Relaxed point defects in InGa3O6 (P-1)

Each is one defect in a periodic cell, named by the atoms that it adds and removes. Nearby atoms may have rearranged, and its site needn't be the most stable one. Unless it was free, the lattice is the bulk crystal's, which may come from another functional.

One interstitial Ni atom (Ga24In8NiO48, charge +2, atomic moments summing to 2 μB), loosely relaxed in r2SCAN:
81
Lattice="-1.5567 7.6273 5.7472 7.8811 6.3026 0.0064 -7.8362 4.9696 -5.7348" pbc="T T T"
O -3.23 9.188 -5.203
In -6.286 7.071 -4.652
Ga -3.086 7.052 -4.703
O -1.369 11.609 -4.443
O -6.201 5.047 -4.195
Ga -2.896 10.756 -4.118
Ga 0.078 10.492 -4.045
Ni -4.673 9.278 -3.636
O -1.695 7.467 -3.455
O -7.932 7.572 -3.455
O -4.549 7.396 -3.383
O -6.298 10.051 -2.416
O -3.074 10.059 -2.386
O -1.695 3.694 -2.305
O -0.136 9.977 -2.308
O 3.323 9.987 -2.228
Ga 1.646 7.02 -1.678
Ga -1.565 7.067 -1.669
Ga 4.71 7.134 -1.704
Ga -3.061 13.327 -1.662
Ga 0.003 13.369 -1.685
Ga -4.662 6.919 -1.563
O 0.031 6.148 -1.46
O 1.577 12.421 -1.485
O -4.701 12.504 -1.524
O -1.522 12.326 -1.351
O -3.074 6.022 -1.285
O 3.211 6.068 -1.321
In 0.006 4.072 -1.132
In 1.577 10.349 -1.103
Ga -7.81 10.365 -1.051
Ga -1.543 10.373 -1.059
Ga -3.107 4.07 -1.035
In -4.705 10.476 -1.005
O -0.028 2.047 -0.379
O -4.764 8.344 -0.373
O 4.816 8.427 -0.354
O -1.527 8.455 -0.415
O 0.113 14.723 -0.399
O 1.523 8.304 -0.318
O -3.171 14.633 -0.331
O -3.026 10.578 0.327
O -1.601 4.18 0.389
O -6.348 10.451 0.376
O -0.036 10.48 0.398
O 3.233 10.598 0.375
O -1.465 16.85 0.354
O 1.745 4.303 0.513
Ga -0.044 8.591 1.05
Ga 6.34 8.589 1.049
In -3.12 8.517 1.119
In 3.178 8.574 1.131
In -1.506 14.805 1.135
Ga 1.592 14.797 1.051
O -0.182 6.645 1.301
O -4.693 12.755 1.312
O 1.574 12.852 1.358
O 3.177 6.435 1.499
O -3.159 6.452 1.549
O -1.505 12.732 1.543
Ga 1.387 5.853 1.612
Ga -1.604 5.496 1.701
Ga -6.192 11.727 1.74
Ga 0.074 11.8 1.719
Ga -3.111 11.852 1.701
Ga 3.115 11.888 1.725
O 1.431 8.826 2.277
O 4.898 8.845 2.311
O -4.845 8.908 2.263
O -1.448 8.948 2.332
O 0.182 15.207 2.326
O 3.044 11.321 3.478
O 0.193 11.368 3.511
O 6.472 11.354 3.469
Ga -1.53 8.327 4.057
Ga 1.54 8.457 4.067
O 4.719 13.788 4.265
O 0.044 7.369 4.406
In 4.744 11.711 4.641
Ga 1.632 11.745 4.712
O 1.668 9.772 5.402

One interstitial Ni atom (Ga24In8NiO48, charge +4), loosely relaxed in r2SCAN:
81
Lattice="-1.5567 7.6273 5.7472 7.8811 6.3026 0.0064 -7.8362 4.9696 -5.7348" pbc="T T T"
In -6.265 7.17 -4.636
O -1.683 11.548 -4.465
O -6.267 5.091 -4.153
Ga -0.089 10.578 -4.1
Ga -4.773 4.025 -3.969
Ga -3.155 9.199 -3.639
O -4.431 7.731 -3.498
O -1.836 7.709 -3.526
O -7.942 7.546 -3.434
O -0.143 10.023 -2.338
O -6.349 10.095 -2.345
O -1.837 3.46 -2.221
O 3.434 9.808 -2.17
O -2.991 10.016 -2.094
Ga 4.875 8.192 -2.038
Ga -4.69 7.085 -1.722
Ga -1.503 7.179 -1.722
Ga -3.051 13.247 -1.682
Ga 0.036 13.363 -1.662
O 0.004 6.149 -1.564
Ga 1.691 7.002 -1.611
O 1.648 12.42 -1.579
O -3.076 6.174 -1.457
O -4.723 12.49 -1.48
O -1.485 12.348 -1.293
O 3.294 6.049 -1.232
In -0.011 4.077 -1.081
In 1.562 10.329 -1.111
Ga -7.82 10.4 -1.065
In -4.74 10.432 -1.02
Ga -1.495 10.42 -0.975
Ga -3.171 4.417 -0.886
O -4.804 8.327 -0.392
O -1.436 8.426 -0.372
O 0.077 14.717 -0.384
O -0.106 2.04 -0.321
O 1.553 8.319 -0.294
O -3.197 14.575 -0.318
O 4.723 8.156 -0.192
Ni 4.706 6.312 0.039
O 1.68 4.25 0.34
O 4.705 4.468 0.255
O -1.539 16.875 0.333
O -1.688 4.184 0.358
O -6.41 10.45 0.384
O -3.035 10.546 0.389
O -0.047 10.472 0.413
O 3.232 10.615 0.355
Ga -4.68 14.392 0.877
In -3.107 8.443 1.015
Ga 1.531 14.77 0.999
Ga -0.03 8.486 1.087
In -1.522 14.846 1.135
Ga 6.31 8.545 1.159
O 0.032 6.523 1.283
In 3.128 8.59 1.279
O 1.525 12.845 1.326
O 3.389 6.387 1.435
O -3.123 6.4 1.519
O -4.758 12.661 1.491
Ga 1.639 5.618 1.623
O -1.623 12.755 1.617
Ga -1.488 5.535 1.681
Ga 0.002 11.828 1.691
Ga 3.089 11.938 1.714
Ga -3.148 11.749 1.754
O -4.85 8.903 2.083
O 1.38 8.863 2.329
O -1.505 8.796 2.359
O 4.881 8.99 2.37
O 0.175 15.157 2.364
O 2.991 11.265 3.418
O 6.473 11.376 3.449
O 0.112 11.356 3.462
Ga -1.632 8.314 4.13
Ga 1.474 8.375 4.078
O 4.453 13.933 4.327
O -0.046 7.39 4.477
In 4.732 11.659 4.506
Ga 1.562 11.699 4.627
O 1.684 9.726 5.398

One interstitial Ni atom (Ga24In8NiO48), loosely relaxed in r2SCAN:
81
Lattice="-1.5567 7.6273 5.7472 7.8811 6.3026 0.0064 -7.8362 4.9696 -5.7348" pbc="T T T"
O -3.178 9.139 -5.353
Ga -3.198 7.161 -4.743
In -6.261 7.211 -4.602
O -1.595 11.581 -4.462
O -6.258 5.123 -4.265
Ga -0.022 10.619 -4.184
Ga -3.048 10.477 -4.046
O -7.995 7.539 -3.47
O -1.817 7.224 -3.407
O -4.564 7.585 -3.423
Ni -1.055 8.823 -2.951
O -1.716 3.779 -2.333
O -6.376 10.001 -2.339
O 3.292 10.048 -2.278
O -0.143 10.295 -2.288
O -2.942 10.081 -2.233
Ga -4.657 7.036 -1.677
Ga 1.618 7.024 -1.68
Ga 4.694 7.106 -1.694
Ga -3.09 13.371 -1.672
Ga 0.002 13.413 -1.688
Ga -1.583 6.975 -1.523
O -4.701 12.488 -1.53
O 1.595 12.488 -1.52
O 0.03 6.111 -1.43
O 3.188 6.073 -1.309
O -1.537 12.444 -1.273
O -3.148 6.032 -1.242
In 0.007 4.024 -1.148
Ga -3.137 4.079 -1.056
Ga -7.799 10.382 -1.1
In -4.701 10.409 -1.112
In 1.596 10.413 -1.09
Ga -1.558 10.532 -0.917
O -0.062 2.009 -0.35
O 1.506 8.349 -0.361
O 4.788 8.453 -0.403
O 0.119 14.743 -0.387
O -4.728 8.348 -0.35
O -1.49 8.439 -0.317
O -3.181 14.657 -0.321
O -1.414 16.956 0.207
O 1.645 4.279 0.341
O -1.62 4.172 0.363
O -6.321 10.465 0.367
O -0.041 10.512 0.408
O -3.055 10.634 0.389
O 3.235 10.575 0.36
Ga 6.272 8.549 1.046
Ga 1.627 14.817 1.03
Ga -0.001 8.532 1.075
In 3.172 8.515 1.11
In -1.482 14.897 1.131
In -3.105 8.56 1.162
O -0.013 6.565 1.348
O -4.772 12.832 1.276
O 1.606 12.858 1.308
O 3.192 6.439 1.52
O -3.097 6.458 1.529
O -1.504 12.796 1.524
Ga -1.521 5.5 1.671
Ga 1.554 5.601 1.652
Ga -6.253 11.779 1.681
Ga 0.077 11.862 1.701
Ga 3.158 11.9 1.669
Ga -3.163 12.001 1.683
O -4.832 8.896 2.279
O 1.456 8.893 2.264
O 4.855 8.931 2.312
O 0.254 15.166 2.325
O -1.405 8.933 2.352
O 6.462 11.31 3.427
O 3.024 11.358 3.419
O 0.188 11.378 3.459
Ga 1.547 8.444 4.036
Ga -1.517 8.32 4.075
O 4.723 13.796 4.213
O 0.057 7.378 4.363
In 4.732 11.712 4.587
Ga 1.614 11.743 4.699
O 1.625 9.773 5.343

One interstitial Ni atom (Ga24In8NiO48, charge +1, atomic moments summing to 1 μB), loosely relaxed in r2SCAN:
81
Lattice="-1.5567 7.6273 5.7472 7.8811 6.3026 0.0064 -7.8362 4.9696 -5.7348" pbc="T T T"
O -3.172 9.147 -5.349
Ga -3.173 7.144 -4.745
In -6.234 7.235 -4.606
O -1.589 11.594 -4.485
O -6.23 5.147 -4.269
Ga 0 10.684 -4.182
Ga -3.085 10.547 -4.115
O -7.98 7.55 -3.479
O -1.704 7.244 -3.435
O -4.517 7.588 -3.421
Ni -1.335 8.95 -2.877
O -1.714 3.731 -2.314
O -6.38 10.01 -2.332
O 3.293 10.025 -2.284
O -2.874 10.11 -2.289
O -0.15 10.318 -2.312
Ga -4.652 7.024 -1.678
Ga 1.638 7.014 -1.675
Ga 4.704 7.119 -1.698
Ga -3.102 13.368 -1.693
Ga 0.023 13.416 -1.707
Ga -1.573 6.939 -1.511
O -4.695 12.46 -1.523
O 1.603 12.48 -1.526
O 0.044 6.11 -1.45
O -3.139 6.015 -1.278
O 3.202 6.07 -1.324
O -1.53 12.483 -1.249
In 0.013 4.028 -1.139
Ga -3.139 4.067 -1.052
Ga -7.799 10.388 -1.065
In -4.692 10.381 -1.133
In 1.6 10.407 -1.106
Ga -1.533 10.594 -0.872
O -4.724 8.345 -0.36
O 1.499 8.35 -0.372
O 4.782 8.453 -0.394
O 0.14 14.741 -0.398
O -0.048 2.016 -0.348
O -1.484 8.429 -0.344
O -3.193 14.653 -0.339
O 1.66 4.291 0.341
O -1.448 16.885 0.347
O -1.619 4.181 0.37
O -6.321 10.465 0.373
O -0.026 10.503 0.401
O -3.062 10.615 0.362
O 3.226 10.593 0.355
Ga 6.284 8.566 1.034
In -1.486 14.759 1.029
Ga 1.6 14.833 1.05
In -3.111 8.539 1.149
Ga -0.004 8.516 1.068
In 3.161 8.55 1.113
O -0.03 6.556 1.345
O -4.745 12.829 1.301
O 1.589 12.876 1.329
O -3.096 6.451 1.519
O 3.161 6.473 1.519
O -1.51 12.721 1.542
Ga -1.527 5.489 1.702
Ga 1.538 5.605 1.657
Ga -6.24 11.786 1.681
Ga 0.095 11.827 1.72
Ga -3.172 11.935 1.702
Ga 3.151 11.914 1.673
O -4.849 8.897 2.272
O -1.413 8.939 2.33
O 1.443 8.873 2.273
O 4.862 8.93 2.303
O 0.141 15.188 2.317
O 3.035 11.36 3.42
O 0.193 11.349 3.473
O 6.461 11.33 3.474
Ga 1.546 8.419 4.046
Ga -1.513 8.347 4.061
O 4.733 13.808 4.212
O 0.038 7.372 4.394
In 4.73 11.732 4.609
Ga 1.622 11.731 4.691
O 1.65 9.761 5.346

One interstitial Ni atom (Ga24In8NiO48, charge +3, atomic moments summing to 1 μB), loosely relaxed in r2SCAN:
81
Lattice="-1.5567 7.6273 5.7472 7.8811 6.3026 0.0064 -7.8362 4.9696 -5.7348" pbc="T T T"
In -6.265 7.174 -4.63
O -1.699 11.52 -4.465
O -6.29 5.105 -4.178
Ga -0.104 10.573 -4.1
Ga -4.768 4.075 -3.973
Ga -3.491 9.551 -3.697
O -1.786 7.662 -3.524
O -4.446 7.815 -3.486
O -7.962 7.544 -3.44
O -6.385 10.028 -2.294
O -0.136 10.031 -2.336
O -1.841 3.429 -2.231
O 3.367 9.91 -2.189
O -3.001 9.923 -2.055
Ga -4.671 7.109 -1.725
Ga -1.517 7.176 -1.747
Ga -3.05 13.264 -1.658
Ga 0.032 13.372 -1.661
Ga 1.703 6.99 -1.615
O 1.652 12.455 -1.583
O 0.008 6.15 -1.545
O -4.701 12.471 -1.465
O -3.084 6.154 -1.436
O -1.486 12.341 -1.303
O 3.303 6.047 -1.243
In -0.021 4.079 -1.091
In 1.569 10.347 -1.117
Ga -7.832 10.386 -1.045
In -4.75 10.432 -0.981
Ga -1.492 10.408 -0.988
Ga -3.199 4.347 -0.94
O -4.81 8.327 -0.366
O -1.422 8.421 -0.381
O 0.064 14.71 -0.365
O -0.086 2.032 -0.338
O 1.562 8.299 -0.284
O -3.188 14.597 -0.33
O 4.743 8.191 -0.208
Ni 4.715 6.293 0.022
O 4.692 4.396 0.231
O -1.702 4.172 0.346
O -1.525 16.886 0.32
O 1.641 4.25 0.35
O -6.418 10.46 0.407
O -0.026 10.476 0.401
O -3.029 10.554 0.393
O 3.23 10.583 0.365
In -3.09 8.45 1.005
Ga -4.643 14.521 0.957
Ga 1.533 14.78 1.022
Ga -0.006 8.492 1.071
Ga 6.3 8.533 1.142
In -1.534 14.842 1.154
O -0.02 6.525 1.303
In 3.14 8.522 1.257
O 1.527 12.848 1.337
O -3.144 6.411 1.498
O -4.756 12.721 1.463
O 3.291 6.238 1.57
O -1.617 12.733 1.618
Ga -1.537 5.518 1.667
Ga 1.531 5.586 1.68
Ga 0.006 11.82 1.695
Ga 3.087 11.915 1.69
Ga -3.17 11.765 1.757
O -4.838 8.968 2.084
O -1.455 8.844 2.322
O 1.412 8.839 2.329
O 4.868 8.944 2.364
O 0.175 15.154 2.369
O 3.004 11.273 3.407
O 6.464 11.374 3.44
O 0.121 11.345 3.467
Ga 3.554 15.587 3.74
Ga -1.527 8.32 4.084
Ga 1.531 8.396 4.095
O 4.596 13.967 4.206
O 0.02 7.381 4.46
In 4.734 11.685 4.511
Ga 1.574 11.693 4.629
O 1.697 9.741 5.416
